Relaxed structures from a DFT study of these cases:
- tetrakis(dimethylamido)zirconium adsorbed on a full inhibitor layer of butanethiol (bound by BuSH → C4H9* + S* + ½ H2; 2.7 per nm²) on bare W(110)
- the reaction Zr(NMe2)4 → C8H23N4Zr* + H* (by C-H scission; Zr(NMe2)4 = tetrakis(dimethylamido)zirconium) at a full inhibitor layer of butanethiol (bound by BuSH → C4H9* + S* + ½ H2; 2.7 per nm²) on bare W(110)
- the reaction Zr(NMe2)4 → Zr(NMe2)3* + NMe2* (Zr(NMe2)4 = tetrakis(dimethylamido)zirconium) at a full inhibitor layer of butanethiol (bound by BuSH → C4H9* + S* + ½ H2; 2.7 per nm²) on bare W(110)
- the reaction [S]* + Zr(NMe2)4 → NMe2* + [S]Zr(NMe2)3* (Zr(NMe2)4 = tetrakis(dimethylamido)zirconium) at a full inhibitor layer of butanethiol (bound by BuSH → C4H9* + S* + ½ H2; 2.7 per nm²) on bare W(110)
- tetrakis(dimethylamido)zirconium adsorbed on a full inhibitor layer of butanethiol (bound by BuSH → C4H9* + S* + ½ H2; 2.7 per nm²), less one molecule per cell, on bare W(110)
- the reaction Zr(NMe2)4 → C8H23N4Zr* + H* (by C-H scission; Zr(NMe2)4 = tetrakis(dimethylamido)zirconium) at a full inhibitor layer of butanethiol (bound by BuSH → C4H9* + S* + ½ H2; 2.7 per nm²), less one molecule per cell, on bare W(110)

They can include metastable forms and reference structures, such as a clean host or a free molecule. Learned potentials proposed many of the starting structures, and made any amorphous part.

A slab (C24H60N4S4W84Zr), relaxed in r2SCAN+rVV10 with the first 42 atoms held:
177
Lattice="12.9382 0 0 -5.9863 11.47 0 0 0 30" pbc="T T F"
W 3.862 0.273 6
W 11.586 0.819 6
W 6.373 1.365 6
W 1.159 1.912 6
W 8.883 2.458 6
W 3.669 3.004 6
W -1.545 3.55 6
W 6.179 4.096 6
W 0.965 4.643 6
W 8.69 5.189 6
W 3.476 5.735 6
W -1.738 6.281 6
W 5.986 6.827 6
W 0.772 7.374 6
W 8.497 7.92 6
W 3.283 8.466 6
W -1.931 9.012 6
W 5.793 9.558 6
W 0.579 10.104 6
W -4.635 10.651 6
W 3.09 11.197 6
W 0 0 8.235
W 7.724 0.546 8.235
W 2.51 1.092 8.235
W 10.235 1.639 8.235
W 5.021 2.185 8.235
W -0.193 2.731 8.235
W 7.531 3.277 8.235
W 2.317 3.823 8.235
W 10.042 4.37 8.235
W 4.828 4.916 8.235
W -0.386 5.462 8.235
W 7.338 6.008 8.235
W 2.124 6.554 8.235
W -3.09 7.101 8.235
W 4.635 7.647 8.235
W -0.579 8.193 8.235
W 7.145 8.739 8.235
W 1.931 9.285 8.235
W -3.283 9.832 8.235
W 4.441 10.378 8.235
W -0.772 10.924 8.235
W -1.539 3.55 10.411
W 0.58 10.11 10.439
W 3.883 0.258 10.454
W 11.592 0.826 10.479
W 6.374 1.365 10.465
W 1.168 1.901 10.474
W 8.881 2.458 10.475
W 3.673 3.008 10.48
W 6.178 4.108 10.503
W 0.976 4.638 10.467
W 8.697 5.198 10.474
W 3.47 5.746 10.515
W -1.745 6.286 10.489
W 5.97 6.828 10.466
W 0.774 7.366 10.487
W 8.483 7.923 10.482
W 3.276 8.47 10.461
W -1.94 9.006 10.491
W 5.791 9.566 10.476
W -4.634 10.66 10.492
W 3.097 11.202 10.47
W 7.804 0.51 12.617
W 2.579 1.087 12.592
W -0.257 2.799 12.604
W 10.039 4.321 12.608
W 7.151 8.76 12.619
W 1.921 9.236 12.595
W 4.494 10.432 12.637
W -0.767 10.932 12.632
W 0.057 0.037 12.732
W 10.261 1.641 12.695
W 5.081 2.151 12.713
W 7.517 3.235 12.652
W 2.316 3.822 12.674
W 4.761 4.808 12.676
W -0.426 5.465 12.654
W 7.317 6.074 12.711
W 2.103 6.547 12.716
W -3.122 7.117 12.699
W 4.64 7.699 12.738
W -0.584 8.263 12.655
W -3.316 9.837 12.74
S 1.208 2.028 14.344
C 9.464 0.349 14.39
S 8.492 4.671 14.386
S 5.601 6.197 14.436
S -1.421 6.835 14.412
C 2.821 7.966 14.355
C -5.051 9.954 14.405
C 4.925 0.895 14.613
H 10.614 2.264 14.625
H 2.323 8.969 14.594
H -0.981 11.213 14.592
H 8.381 0.192 14.666
H 3.88 8.186 14.671
H -2.794 9.875 14.713
H 3.961 10.84 14.697
H 7.254 10.843 14.71
H 1.65 6.109 14.76
H 7.247 9.101 14.761
H 3.916 0.978 15.043
C 10.04 1.476 15.239
H 6.884 1.61 15.255
C 2.249 6.922 15.301
C -3.792 9.981 15.272
H 9.222 2.076 15.65
C 5.939 1.283 15.705
H -3.693 10.967 15.738
H 3.069 6.366 15.76
H -3.872 7.91 15.8
H 11.839 0.496 15.855
H 0.549 8.101 15.854
H 0.565 10.735 16.08
H 5.557 2.152 16.247
H 4.205 4.466 16.226
C 11.022 1.057 16.322
H 2.453 4.176 16.256
C -3.785 8.871 16.318
H -0.857 2.945 16.404
C 1.32 7.51 16.358
H 3.569 2.87 16.643
H 5.244 7.721 16.613
H -1.639 8.812 16.608
C 6.203 0.125 16.669
H 0.101 5.744 16.664
C 3.404 3.953 16.768
H 4.018 8.999 16.768
H -4.69 8.984 16.926
H 10.515 0.363 17.003
H 7.179 3.92 16.991
H 1.915 8.203 16.965
C 11.57 2.255 17.083
H 7.828 6.299 17.051
H -0.731 11.284 17.121
C -2.552 8.888 17.205
H 8.161 0.791 17.332
C 0.694 6.451 17.25
C 4.813 8.451 17.306
H 5.597 9.196 17.534
H 10.765 2.807 17.575
C 7.216 0.441 17.759
H -0.651 1.947 17.846
H 1.471 5.893 17.78
H -2.5 9.809 17.791
H -2.565 8.046 17.899
H 0.031 6.906 17.989
C 6.905 4.001 18.055
C 7.569 6.303 18.12
H 6.08 3.31 18.244
N 3.383 4.318 18.168
H 6.853 1.22 18.431
N 6.517 5.351 18.408
H 7.259 7.314 18.395
H 1.448 11.028 18.363
H 1.384 3.684 18.5
N 4.318 7.817 18.505
H 7.771 3.662 18.645
H 8.486 6.068 18.681
H 2.615 2.443 18.759
C 2.406 3.519 18.878
H 2.87 9.304 18.927
Zr 4.608 5.799 18.987
C 3.739 8.806 19.388
H 4.462 9.599 19.638
H 2.413 3.741 19.946
H 3.406 8.358 20.326
H 2.406 6.17 20.627
N 4.404 5.619 21.011
C 3.064 5.914 21.471
H 6.287 5.029 21.689
H 2.603 5.054 21.981
C 5.293 5.245 22.084
H 3.04 6.765 22.168
H 4.933 4.351 22.615
H 5.39 6.048 22.83

A slab (C24H60N4S4W84Zr), relaxed in r2SCAN+rVV10 with the first 42 atoms held:
177
Lattice="12.9382 0 0 -5.9863 11.47 0 0 0 30" pbc="T T F"
W 3.862 0.273 6
W 11.586 0.819 6
W 6.373 1.365 6
W 1.159 1.912 6
W 8.883 2.458 6
W 3.669 3.004 6
W -1.545 3.55 6
W 6.179 4.096 6
W 0.965 4.643 6
W 8.69 5.189 6
W 3.476 5.735 6
W -1.738 6.281 6
W 5.986 6.827 6
W 0.772 7.374 6
W 8.497 7.92 6
W 3.283 8.466 6
W -1.931 9.012 6
W 5.793 9.558 6
W 0.579 10.104 6
W -4.635 10.651 6
W 3.09 11.197 6
W 0 0 8.235
W 7.724 0.546 8.235
W 2.51 1.092 8.235
W 10.235 1.639 8.235
W 5.021 2.185 8.235
W -0.193 2.731 8.235
W 7.531 3.277 8.235
W 2.317 3.823 8.235
W 10.042 4.37 8.235
W 4.828 4.916 8.235
W -0.386 5.462 8.235
W 7.338 6.008 8.235
W 2.124 6.554 8.235
W -3.09 7.101 8.235
W 4.635 7.647 8.235
W -0.579 8.193 8.235
W 7.145 8.739 8.235
W 1.931 9.285 8.235
W -3.283 9.832 8.235
W 4.441 10.378 8.235
W -0.772 10.924 8.235
W -1.54 3.55 10.411
W 0.579 10.109 10.443
W 3.884 0.256 10.455
W 11.592 0.826 10.48
W 6.374 1.364 10.461
W 1.168 1.9 10.473
W 8.882 2.457 10.474
W 3.672 3.007 10.476
W 6.179 4.109 10.499
W 0.976 4.637 10.466
W 8.697 5.199 10.475
W 3.471 5.746 10.513
W -1.745 6.286 10.488
W 5.97 6.829 10.468
W 0.774 7.367 10.487
W 8.483 7.924 10.482
W 3.277 8.469 10.463
W -1.938 9.007 10.491
W 5.791 9.566 10.478
W -4.634 10.661 10.492
W 3.097 11.2 10.471
W 7.803 0.508 12.619
W 2.581 1.087 12.593
W -0.259 2.798 12.603
W 7.516 3.232 12.645
W 10.038 4.322 12.608
W -0.426 5.463 12.65
W 7.154 8.759 12.621
W 1.921 9.233 12.599
W 4.494 10.431 12.639
W -0.76 10.933 12.639
W 0.058 0.035 12.733
W 10.26 1.641 12.697
W 5.08 2.154 12.7
W 2.316 3.82 12.668
W 4.761 4.808 12.67
W 7.314 6.075 12.714
W 2.103 6.546 12.718
W -3.123 7.121 12.696
W 4.641 7.698 12.742
W -0.586 8.26 12.658
W -3.314 9.838 12.743
S 1.211 2.038 14.341
C 9.458 0.351 14.394
S 8.482 4.658 14.378
S 5.592 6.188 14.442
S -1.432 6.816 14.409
C 2.816 7.957 14.366
C -5.035 9.952 14.413
C 4.92 0.931 14.614
H 10.599 2.271 14.624
H 2.307 8.952 14.607
H -0.879 11.264 14.632
H 8.373 0.19 14.665
H 1.661 6.067 14.723
H 3.868 8.169 14.7
H -2.767 9.937 14.683
H 3.956 10.846 14.705
H 7.259 10.836 14.714
H 7.281 9.091 14.775
H 3.903 0.961 15.031
C 10.024 1.484 15.24
H 6.882 1.596 15.273
C 2.24 6.889 15.281
C -3.764 10.009 15.258
H 9.201 2.085 15.641
C 5.879 1.459 15.694
H 3.063 6.349 15.748
H -3.682 11 15.716
H 3.775 4.43 15.776
H -3.787 7.94 15.827
H 0.488 7.992 15.83
H 11.814 0.503 15.883
H 5.557 2.459 16.005
C 11.001 1.082 16.334
C 1.289 7.443 16.333
C -3.683 8.914 16.317
H 5.112 9.088 16.252
H 3.505 2.811 16.409
H -0.868 2.964 16.365
H -1.522 8.936 16.461
C 3.338 3.879 16.612
H 2.245 4.024 16.59
H 6.308 7.842 16.634
H 0.316 11.015 16.571
H 0.146 5.632 16.673
C 5.956 0.532 16.907
H 1.854 8.17 16.922
H 10.485 0.411 17.032
H -4.545 9.031 16.981
C 11.557 2.297 17.064
C 5.59 8.533 17.08
C -2.393 8.977 17.119
H 8.598 5.143 17.245
C 0.717 6.369 17.243
H 4.945 0.379 17.303
H 7.31 3.934 17.288
H 10.755 2.867 17.541
H 7.876 1.243 17.627
H 6.147 9.283 17.671
H -2.335 9.902 17.698
H -0.666 2.006 17.834
H 1.517 5.841 17.77
H -2.322 8.138 17.814
H 3.253 9.443 17.834
N 3.927 4.259 17.877
C 7.869 4.644 17.899
N 4.623 7.827 17.89
C 6.867 1.056 18.007
H 0.047 6.805 17.988
H 6.491 1.999 18.412
N 6.974 5.601 18.505
H 8.346 7.212 18.47
H 3.865 2.28 18.62
Zr 4.965 5.898 18.647
C 3.752 8.773 18.556
H 8.435 4.079 18.657
H 6.95 0.345 18.832
C 3.538 3.293 18.897
H 2.444 3.254 19.032
H 2.969 8.267 19.126
C 7.689 6.675 19.168
H 4.307 9.423 19.253
H 6.989 7.413 19.587
H 3.985 3.532 19.867
H 2.486 5.953 19.984
H 8.311 6.309 19.998
N 4.486 6.04 20.64
C 3.065 6.04 20.913
H 2.739 6.965 21.413
H 2.768 5.195 21.553
H 6.338 6.077 21.613
C 5.273 6.101 21.847
H 5.072 7.019 22.421
H 5.059 5.252 22.514

A slab (C24H60N4S4W84Zr), relaxed in r2SCAN+rVV10 with the first 42 atoms held:
177
Lattice="12.9382 0 0 -5.9863 11.47 0 0 0 30" pbc="T T F"
W 3.862 0.273 6
W 11.586 0.819 6
W 6.373 1.365 6
W 1.159 1.912 6
W 8.883 2.458 6
W 3.669 3.004 6
W -1.545 3.55 6
W 6.179 4.096 6
W 0.965 4.643 6
W 8.69 5.189 6
W 3.476 5.735 6
W -1.738 6.281 6
W 5.986 6.827 6
W 0.772 7.374 6
W 8.497 7.92 6
W 3.283 8.466 6
W -1.931 9.012 6
W 5.793 9.558 6
W 0.579 10.104 6
W -4.635 10.651 6
W 3.09 11.197 6
W 0 0 8.235
W 7.724 0.546 8.235
W 2.51 1.092 8.235
W 10.235 1.639 8.235
W 5.021 2.185 8.235
W -0.193 2.731 8.235
W 7.531 3.277 8.235
W 2.317 3.823 8.235
W 10.042 4.37 8.235
W 4.828 4.916 8.235
W -0.386 5.462 8.235
W 7.338 6.008 8.235
W 2.124 6.554 8.235
W -3.09 7.101 8.235
W 4.635 7.647 8.235
W -0.579 8.193 8.235
W 7.145 8.739 8.235
W 1.931 9.285 8.235
W -3.283 9.832 8.235
W 4.441 10.378 8.235
W -0.772 10.924 8.235
W -1.534 3.547 10.417
W 3.274 8.475 10.449
W 0.575 10.111 10.438
W 3.879 0.261 10.457
W 11.591 0.824 10.467
W 6.371 1.368 10.47
W 1.171 1.906 10.476
W 8.883 2.458 10.47
W 3.679 3.013 10.487
W 6.18 4.113 10.509
W 0.972 4.634 10.454
W 8.698 5.196 10.477
W 3.475 5.751 10.514
W -1.745 6.284 10.492
W 5.969 6.828 10.477
W 0.768 7.362 10.481
W 8.48 7.918 10.487
W -1.943 9.005 10.489
W 5.785 9.557 10.477
W -4.636 10.651 10.478
W 3.094 11.204 10.467
W 7.801 0.515 12.618
W 2.527 1.075 12.584
W -0.223 2.766 12.621
W 10.049 4.325 12.607
W 7.144 8.755 12.624
W 1.919 9.244 12.589
W 4.474 10.42 12.633
W -0.775 10.926 12.631
W 10.268 1.637 12.69
W 5.1 2.133 12.744
W 7.525 3.234 12.65
W 2.313 3.85 12.695
W 4.786 4.84 12.717
W -0.403 5.455 12.656
W 7.315 6.069 12.735
W 2.097 6.562 12.667
W -3.116 7.119 12.705
W -0.589 8.252 12.652
W -3.32 9.84 12.733
W -5.962 11.467 12.686
W 4.622 7.689 12.752
H 3.979 3.528 13.775
C 9.493 0.382 14.405
S 1.375 2.266 14.386
S 8.496 4.656 14.395
S -1.4 6.815 14.423
C 2.74 7.942 14.373
C -5.061 9.984 14.396
H 10.574 2.359 14.53
S 5.631 6.283 14.529
H 2.302 8.991 14.546
H -0.962 11.13 14.589
H 8.406 0.243 14.665
C 5.005 0.812 14.655
H 3.799 8.165 14.666
H -2.797 9.932 14.688
H 3.987 10.886 14.733
H 7.25 10.883 14.692
H 7.246 9.134 14.769
H 3.995 0.902 15.081
H 1.496 6.257 15.082
C 10.052 1.556 15.191
C -3.796 10.015 15.251
H 6.9 1.635 15.381
C 2.144 7.06 15.485
H 9.223 2.146 15.592
H 5.376 3.757 15.557
H -3.705 10.998 15.725
H 11.94 0.752 15.792
C 6.034 1.087 15.775
H 3.831 2.746 15.816
H -3.823 7.938 15.758
H 5.088 8.939 15.803
H 0.982 10.631 15.78
H 0.575 8.435 15.881
C 4.408 3.642 16.035
H 2.972 6.541 15.983
H -0.944 3.245 16.16
C 11.098 1.275 16.257
C -3.759 8.897 16.284
H 5.579 1.744 16.524
C 1.33 7.899 16.465
H -1.617 8.865 16.53
C 0.518 11.306 16.507
H 1.892 4.722 16.841
C 5.314 9.232 16.829
H 6.074 10.025 16.775
C 11.58 2.565 16.91
N 3.981 4.516 16.868
H 1.991 8.663 16.895
H -4.662 8.976 16.898
H -0.353 10.768 16.896
H 10.673 0.599 17.007
H 8.118 3.338 17.026
H 9.337 5.605 17.119
C -2.513 8.948 17.149
H -0.035 6.367 17.158
H 8.349 0.681 17.279
H 4.412 9.692 17.27
H 10.755 3.081 17.41
H 2.465 3.185 17.492
C 2.666 4.258 17.454
Zr 5.576 6.068 17.486
C 7.472 0.14 17.643
C 0.645 7.117 17.573
N 5.793 8.114 17.602
H -0.581 2.368 17.651
H -2.458 9.887 17.708
H 6.523 3.243 17.778
C 7.498 3.734 17.841
N 7.369 5.171 17.751
C 8.639 5.843 17.935
H 8.496 6.923 17.943
H -2.49 8.127 17.867
H 1.835 10.697 18.131
H 1.365 6.61 18.216
H 0.054 7.785 18.203
H 6.998 0.762 18.408
H 2.627 4.677 18.457
H 7.18 9.26 18.716
H 7.958 3.432 18.795
H 9.109 5.547 18.884
C 6.332 8.577 18.873
H 3.546 7.556 19.167
N 4.775 5.862 19.381
H 6.681 7.743 19.486
H 5.576 9.126 19.456
C 3.759 6.759 19.886
H 5.847 4.153 19.959
H 2.81 6.238 20.098
C 5.047 4.801 20.321
H 4.159 4.173 20.503
H 4.074 7.232 20.829
H 5.357 5.2 21.299

A slab (C24H60N4S4W84Zr), relaxed in r2SCAN+rVV10 with the first 42 atoms held:
177
Lattice="12.9382 0 0 -5.9863 11.47 0 0 0 30" pbc="T T F"
W 3.862 0.273 6
W 11.586 0.819 6
W 6.373 1.365 6
W 1.159 1.912 6
W 8.883 2.458 6
W 3.669 3.004 6
W -1.545 3.55 6
W 6.179 4.096 6
W 0.965 4.643 6
W 8.69 5.189 6
W 3.476 5.735 6
W -1.738 6.281 6
W 5.986 6.827 6
W 0.772 7.374 6
W 8.497 7.92 6
W 3.283 8.466 6
W -1.931 9.012 6
W 5.793 9.558 6
W 0.579 10.104 6
W -4.635 10.651 6
W 3.09 11.197 6
W 0 0 8.235
W 7.724 0.546 8.235
W 2.51 1.092 8.235
W 10.235 1.639 8.235
W 5.021 2.185 8.235
W -0.193 2.731 8.235
W 7.531 3.277 8.235
W 2.317 3.823 8.235
W 10.042 4.37 8.235
W 4.828 4.916 8.235
W -0.386 5.462 8.235
W 7.338 6.008 8.235
W 2.124 6.554 8.235
W -3.09 7.101 8.235
W 4.635 7.647 8.235
W -0.579 8.193 8.235
W 7.145 8.739 8.235
W 1.931 9.285 8.235
W -3.283 9.832 8.235
W 4.441 10.378 8.235
W -0.772 10.924 8.235
W 3.884 0.262 10.45
W -1.541 3.554 10.419
W 11.592 0.822 10.482
W 6.372 1.358 10.467
W 1.166 1.909 10.474
W 8.886 2.453 10.469
W 3.67 3.013 10.479
W 6.178 4.104 10.509
W 0.98 4.639 10.472
W 8.688 5.192 10.478
W 3.469 5.725 10.5
W -1.742 6.283 10.478
W 5.969 6.828 10.473
W 0.773 7.364 10.492
W 8.481 7.926 10.463
W 3.272 8.471 10.462
W -1.937 9.014 10.484
W 5.795 9.577 10.46
W 0.582 10.103 10.455
W -4.633 10.662 10.487
W 3.095 11.195 10.477
W 7.798 0.484 12.622
W 2.565 1.096 12.587
W -0.256 2.793 12.607
W 10.022 4.337 12.627
W 4.695 7.685 12.622
W 7.171 8.766 12.599
W 4.481 10.371 12.642
W -0.771 10.931 12.647
W 0.042 0.033 12.729
W 10.259 1.641 12.683
W 5.065 2.143 12.72
W 7.528 3.229 12.66
W 2.308 3.855 12.706
W 4.747 4.842 12.72
W -0.407 5.467 12.666
W 7.359 6.074 12.729
W 2.076 6.575 12.715
W -3.125 7.133 12.656
W -0.609 8.251 12.655
W 1.931 9.195 12.654
W -3.301 9.859 12.721
H 5.849 3.467 13.796
C 9.503 0.334 14.378
S 1.227 2.037 14.351
S 8.453 4.621 14.412
S -1.514 6.78 14.396
C -5.031 9.872 14.421
S 5.564 6.303 14.482
C 5.03 0.905 14.648
H 10.544 2.319 14.571
H 2.326 9.132 14.648
H -0.873 11.224 14.631
H 8.424 0.141 14.652
C 2.197 7.996 14.677
H 7.21 9.05 14.734
H 4.024 10.842 14.694
H -2.806 10.006 14.775
H -5.578 10.793 14.765
H 3.201 7.749 15.045
H 4.029 0.99 15.093
H 7.057 1.406 15.208
C 10.038 1.494 15.205
C -3.78 9.703 15.282
H 2.971 5.874 15.449
H -3.654 8.637 15.492
H 9.196 2.052 15.626
H 0.266 8.313 15.575
H 5.291 8.672 15.645
C 6.081 1.308 15.694
H 11.913 0.65 15.796
H 1.858 4.431 15.823
C 1.188 7.769 15.803
C 2.83 4.915 15.927
H 0.889 6.715 15.852
H 5.857 2.32 16.05
H -0.948 3.144 16.213
C 11.078 1.179 16.268
H 2.326 0.087 16.384
H 3.725 2.348 16.531
H 0.237 10.784 16.458
C -3.807 10.493 16.592
N 3.767 4.433 16.671
C 5.161 9.047 16.661
H 4.207 9.599 16.686
H 9.236 6.174 16.753
C 6.178 0.333 16.866
C 11.575 2.448 16.948
H 5.955 9.783 16.861
H 10.643 0.494 17.003
H 8.336 3.772 16.963
H -4.808 10.397 17.029
H 1.941 9.283 17.128
H -1.781 9.932 17.092
H 8.315 0.46 17.211
C 1.706 8.212 17.166
C 3.522 3.126 17.27
Zr 5.4 5.953 17.339
H 8.208 7.47 17.402
H 2.66 7.712 17.379
H 5.257 0.382 17.455
H 10.758 2.959 17.465
N 7.371 5.569 17.534
H 2.481 3.026 17.591
C 8.526 6.436 17.55
N 5.174 7.988 17.646
C -2.763 9.964 17.563
H -0.585 2.226 17.682
H 6.765 3.574 17.744
C 7.685 4.175 17.748
C 7.382 0.55 17.774
H -3.007 8.947 17.877
H 4.18 2.984 18.127
H -0.224 8.483 18.119
H 7.371 1.538 18.238
H 0.465 6.879 18.343
C 0.711 7.944 18.287
H 9.061 6.374 18.51
H -2.688 10.584 18.459
H 1.422 11.279 18.577
H 8.173 4.01 18.722
H 2.803 5.83 18.772
C 4.941 8.579 18.955
H 3.965 9.091 18.992
N 4.815 5.392 19.235
H 5.707 9.338 19.177
H 1.106 8.248 19.259
C 3.418 5.485 19.608
H 4.97 7.825 19.739
H 3.016 4.515 19.94
H 6.675 4.971 20.103
C 5.619 4.982 20.364
H 3.271 6.196 20.434
H 5.338 3.979 20.724
H 5.489 5.669 21.214

A slab (C16H36S4W84), relaxed in r2SCAN+rVV10 with the first 42 atoms held:
140
Lattice="12.9382 0 0 -5.9863 11.47 0 0 0 25" pbc="T T F"
W 3.862 0.273 6
W 11.586 0.819 6
W 6.373 1.365 6
W 1.159 1.912 6
W 8.883 2.458 6
W 3.669 3.004 6
W -1.545 3.55 6
W 6.179 4.096 6
W 0.965 4.643 6
W 8.69 5.189 6
W 3.476 5.735 6
W -1.738 6.281 6
W 5.986 6.827 6
W 0.772 7.374 6
W 8.497 7.92 6
W 3.283 8.466 6
W -1.931 9.012 6
W 5.793 9.558 6
W 0.579 10.104 6
W -4.635 10.651 6
W 3.09 11.197 6
W 0 0 8.235
W 7.724 0.546 8.235
W 2.51 1.092 8.235
W 10.235 1.639 8.235
W 5.021 2.185 8.235
W -0.193 2.731 8.235
W 7.531 3.277 8.235
W 2.317 3.823 8.235
W 10.042 4.37 8.235
W 4.828 4.916 8.235
W -0.386 5.462 8.235
W 7.338 6.008 8.235
W 2.124 6.554 8.235
W -3.09 7.101 8.235
W 4.635 7.647 8.235
W -0.579 8.193 8.235
W 7.145 8.739 8.235
W 1.931 9.285 8.235
W -3.283 9.832 8.235
W 4.441 10.378 8.235
W -0.772 10.924 8.235
W -1.535 3.537 10.414
W 0.574 10.114 10.446
W 3.87 0.268 10.47
W 11.59 0.819 10.476
W 6.368 1.364 10.468
W 1.164 1.906 10.479
W 8.884 2.451 10.478
W 3.67 2.986 10.494
W 6.186 4.108 10.492
W 0.976 4.637 10.465
W 8.704 5.193 10.463
W 3.473 5.753 10.495
W -1.74 6.282 10.492
W 5.967 6.834 10.463
W 0.769 7.369 10.48
W 8.482 7.914 10.478
W 3.266 8.473 10.459
W -1.945 9.004 10.49
W 5.783 9.556 10.472
W -4.628 10.657 10.499
W 3.089 11.203 10.473
W 7.787 0.517 12.646
W -0.197 2.74 12.623
W 7.548 3.236 12.634
W 2.346 3.876 12.645
W 10.056 4.313 12.596
W 4.784 4.883 12.648
W -0.434 5.457 12.645
W 7.134 8.756 12.636
W 1.914 9.243 12.606
W 4.455 10.409 12.635
W -0.783 10.925 12.618
W 2.575 1.081 12.701
W 10.278 1.626 12.7
W 5.079 2.207 12.723
W 7.337 6.058 12.688
W 2.092 6.562 12.709
W -3.115 7.097 12.708
W 4.623 7.706 12.723
W -0.593 8.266 12.654
W -3.336 9.793 12.719
W -5.949 11.445 12.675
C 9.48 0.352 14.39
C 4.383 0.894 14.402
S 1.402 2.474 14.404
S 8.522 4.686 14.381
S 5.653 6.264 14.427
S -1.404 6.848 14.426
C 2.716 7.915 14.436
C -5.096 9.89 14.453
H 10.589 2.294 14.6
H 5.483 2.851 14.595
H 1.603 5.95 14.57
H 2.236 8.925 14.646
H 8.382 0.218 14.653
H 3.318 0.713 14.692
H 3.955 10.837 14.705
H -5.59 10.863 14.741
H -1.092 11.396 14.691
H 3.745 8.047 14.83
H 7.113 9.125 14.824
H -2.853 9.949 14.765
C 10.054 1.483 15.23
C 4.926 2.044 15.23
C 1.976 6.844 15.22
C -3.833 9.734 15.303
H 4.093 2.616 15.648
H 1.022 7.249 15.567
H -3.738 8.683 15.587
H 9.238 2.066 15.668
H 11.905 0.563 15.769
H 6.771 1.14 15.812
H 3.576 5.602 15.927
H 2.111 0.202 16.259
C 11.088 1.09 16.274
C 5.941 1.665 16.3
H -0.877 3.022 16.317
C 2.736 6.159 16.349
H 6.934 3.589 16.401
H 1.409 4.454 16.503
C -3.826 10.617 16.55
H -1.688 10.461 16.875
H 10.631 0.379 16.97
H 5.468 0.951 16.981
C 11.627 2.304 17.017
H 3.164 6.932 16.997
C 6.446 2.876 17.069
C 1.832 5.23 17.147
H -4.751 10.414 17.103
C -2.619 10.347 17.435
H 10.831 2.812 17.566
H 5.62 3.396 17.564
H 1 5.777 17.599
H -0.533 2.022 17.729
H 7.166 2.585 17.837
H -2.643 9.325 17.82
H 2.385 4.735 17.948
H -2.588 11.028 18.287
